Relaxed structures: Ccce AuSn4(010) on I4/mcm TiSb2(110)

3 cells of AuSn4(010) on 5 of TiSb2(110), with [101] along [1-10]; the film is strained by +4.5% and +2.3% in the plane and −4.0% along its normal. The learned potential PET-MAD placed the film on the substrate, for up to three pairs of terminations. DFT then relaxed up to 6 Å on each side of the interface, with the rest of the substrate held and the rest of the film rigid, and the same atoms of each slab alone.

The strained slab of Ccce AuSn4(010) alone (12 Au and 48 Sn atoms), relaxed in r2SCAN+rVV10:
60
Lattice="-8.0527 4.9327 0 -11.5801 -9.8653 0 0 0 22.4" pbc="T T F"
Au -11.274 -4.887 6.613
Au -4.73 -3.243 6.612
Au -6.238 3.333 6.612
Sn -12.685 -7.188 6.827
Sn -16.406 -4.233 6.828
Sn -9.862 -2.589 6.828
Sn -3.318 -0.945 6.828
Sn -14.193 -0.611 6.827
Sn -7.649 1.034 6.827
Sn -8.983 -6.298 6.92
Sn -13.564 -3.478 6.921
Sn -7.02 -1.834 6.921
Sn -0.476 -0.19 6.921
Sn -10.492 0.279 6.92
Sn -3.948 1.923 6.92
Sn -12.983 -7.679 9.712
Sn -9.941 -5.691 9.737
Sn -12.605 -4.078 9.739
Sn -16.103 -3.738 9.711
Sn -6.061 -2.433 9.739
Sn -9.559 -2.094 9.711
Sn -14.491 -1.102 9.712
Sn -3.015 -0.45 9.711
Sn -7.947 0.542 9.712
Sn -11.45 0.886 9.737
Sn -4.905 2.53 9.737
Sn -7.569 4.144 9.739
Au -10.519 -8.174 11.203
Au -14.547 -5.711 11.221
Au -8.003 -4.067 11.221
Au -12.027 -1.597 11.203
Au -5.483 0.047 11.203
Au -9.511 2.51 11.221
Sn -8.555 -6.545 12.658
Sn -12.065 -6.187 12.663
Sn -17.012 -5.213 12.675
Sn -5.52 -4.542 12.663
Sn -10.468 -3.569 12.675
Sn -13.978 -3.231 12.668
Sn -3.924 -1.925 12.675
Sn -7.434 -1.586 12.668
Sn -10.063 0.031 12.658
Sn -0.889 0.058 12.668
Sn -3.519 1.676 12.658
Sn -7.029 2.035 12.663
Sn -12.371 -6.703 15.524
Sn -9.53 -5.947 15.459
Sn -16.72 -4.722 15.544
Sn -13.014 -3.834 15.476
Sn -10.175 -3.078 15.544
Sn -6.47 -2.189 15.476
Sn -3.631 -1.434 15.544
Sn -13.879 -0.126 15.524
Sn -11.038 0.63 15.459
Sn -7.335 1.519 15.524
Sn -4.494 2.274 15.459
Sn -7.978 4.388 15.476
Au -15.301 -2.422 15.732
Au -8.756 -0.778 15.732
Au -2.212 0.866 15.732

The interface (12 Au, 60 Sb, 48 Sn and 30 Ti atoms), relaxed in r2SCAN+rVV10:
150
Lattice="-8.0527 4.9327 0 -11.5801 -9.8653 0 0 0 38.4" pbc="T T F"
Sb -16.115 -3.703 6.925
Sb -10.578 -3.703 6.925
Sb -5.04 -3.703 6.925
Sb -7.556 1.229 6.925
Sb -2.019 1.229 6.925
Ti -10.828 -8.629 7.956
Ti -14.851 -6.165 7.954
Ti -9.313 -6.165 7.954
Ti -13.344 -3.697 7.956
Ti -7.806 -3.697 7.956
Ti -11.829 -1.232 7.954
Ti -6.292 -1.232 7.954
Ti -10.322 1.236 7.956
Ti -4.785 1.236 7.956
Ti -8.808 3.7 7.954
Sb -17.618 -6.16 8.455
Sb -12.081 -6.16 8.455
Sb -14.597 -1.227 8.455
Sb -9.06 -1.227 8.455
Sb -3.522 -1.227 8.455
Sb -12.379 -9.37 10.224
Sb -14.805 -7.883 10.223
Sb -9.268 -7.883 10.223
Sb -14.895 -4.437 10.224
Sb -9.358 -4.437 10.224
Sb -11.784 -2.95 10.223
Sb -6.247 -2.95 10.223
Sb -11.873 0.496 10.224
Sb -6.336 0.496 10.224
Sb -8.762 1.982 10.223
Sb -17.619 -6.163 11.603
Sb -12.082 -6.163 11.603
Sb -14.597 -1.231 11.603
Sb -9.06 -1.231 11.603
Sb -3.523 -1.231 11.603
Ti -10.825 -8.632 12.546
Ti -14.851 -6.166 12.546
Ti -9.314 -6.166 12.546
Ti -13.34 -3.7 12.546
Ti -7.803 -3.7 12.546
Ti -11.83 -1.233 12.546
Ti -6.293 -1.233 12.546
Ti -10.319 1.233 12.546
Ti -4.782 1.233 12.546
Ti -8.808 3.7 12.546
Sb -16.109 -3.699 13.473
Sb -10.572 -3.7 13.473
Sb -5.035 -3.7 13.473
Sb -7.55 1.233 13.473
Sb -2.013 1.233 13.473
Sb -16.395 -6.91 14.885
Sb -10.861 -6.925 14.876
Sb -13.307 -5.421 14.893
Sb -7.764 -5.386 14.897
Sb -13.376 -1.97 14.912
Sb -7.845 -1.986 14.921
Sb -10.29 -0.481 14.93
Sb -4.756 -0.489 14.899
Sb -10.361 2.94 14.909
Sb -7.267 4.451 14.89
Sb -16.091 -3.699 16.376
Sb -10.601 -3.688 16.389
Sb -5.039 -3.703 16.421
Sb -7.557 1.245 16.383
Sb -2.018 1.233 16.392
Ti -10.794 -8.613 17.226
Ti -14.869 -6.191 17.238
Ti -9.319 -6.162 17.191
Ti -13.364 -3.714 17.227
Ti -4.797 1.224 17.21
Ti -8.795 3.744 17.241
Ti -7.852 -3.701 17.286
Ti -11.836 -1.231 17.287
Ti -6.311 -1.235 17.264
Ti -10.29 1.259 17.279
Sb -17.616 -6.165 18.209
Sb -12.049 -6.211 18.212
Sb -14.668 -1.178 18.287
Sb -3.567 -1.219 18.276
Sb -9.048 -1.22 18.44
Sb -17.174 -2.903 19.513
Sb -6.341 0.513 19.541
Sb -12.244 -9.248 19.581
Sb -14.794 -4.617 19.595
Sb -9.576 -4.539 19.564
Sb -6.283 -2.985 19.571
Sb -12.015 -2.893 19.603
Sb -11.791 0.527 19.56
Sb -3.329 1.871 19.561
Sb -8.778 2.177 19.585
Sn -8.89 -1.275 21.581
Au -9.703 -6.329 21.81
Au -4.579 1.97 22.149
Au -11.13 0.183 22.302
Sn -11.232 -8.59 22.446
Sn -14.865 -5.487 22.525
Sn -12.525 -2.156 22.508
Sn -6.131 -0.335 22.497
Sn -9.656 2.497 22.489
Sn -8.291 -4.033 22.643
Sn -5.416 -3.236 22.699
Sn -6.837 3.378 22.723
Sn -11.948 -5.052 22.792
Sn -15.456 -2.555 22.855
Sn -2.47 0.393 22.888
Sn -10.195 -0.34 25.115
Sn -11.638 -8.892 25.502
Sn -8.57 -6.928 25.543
Sn -8.263 -3.289 25.54
Sn -6.697 -0.666 25.522
Sn -3.585 1.273 25.537
Sn -9.742 3.211 25.534
Sn -11.208 -5.385 25.591
Sn -14.751 -4.991 25.556
Sn -4.687 -3.683 25.563
Sn -13.134 -2.327 25.558
Sn -6.181 2.925 25.566
Au -13.189 -6.958 27.004
Au -6.644 -5.314 27.004
Au -17.213 -4.488 26.987
Au -10.669 -2.844 26.987
Au -4.124 -1.2 26.987
Au -8.153 1.263 27.004
Sn -10.706 -7.434 28.447
Sn -15.249 -2.86 28.441
Sn -8.704 -1.216 28.441
Sn -12.214 -0.857 28.447
Sn -2.16 0.428 28.441
Sn -5.67 0.787 28.447
Sn -15.654 -6.46 28.459
Sn -9.109 -4.816 28.459
Sn -12.619 -4.478 28.452
Sn -6.075 -2.834 28.452
Sn -10.618 1.761 28.459
Sn -7.583 3.743 28.452
Sn -16.224 -2.261 31.243
Sn -9.68 -0.617 31.243
Sn -3.136 1.027 31.243
Sn -11.012 -7.95 31.308
Sn -15.361 -5.97 31.328
Sn -11.655 -5.081 31.259
Sn -8.817 -4.325 31.328
Sn -5.111 -3.437 31.259
Sn -12.521 -1.373 31.308
Sn -5.976 0.271 31.308
Sn -10.325 2.252 31.328
Sn -6.62 3.14 31.259
Au -13.942 -3.669 31.516
Au -7.398 -2.025 31.516
Au -0.854 -0.381 31.516
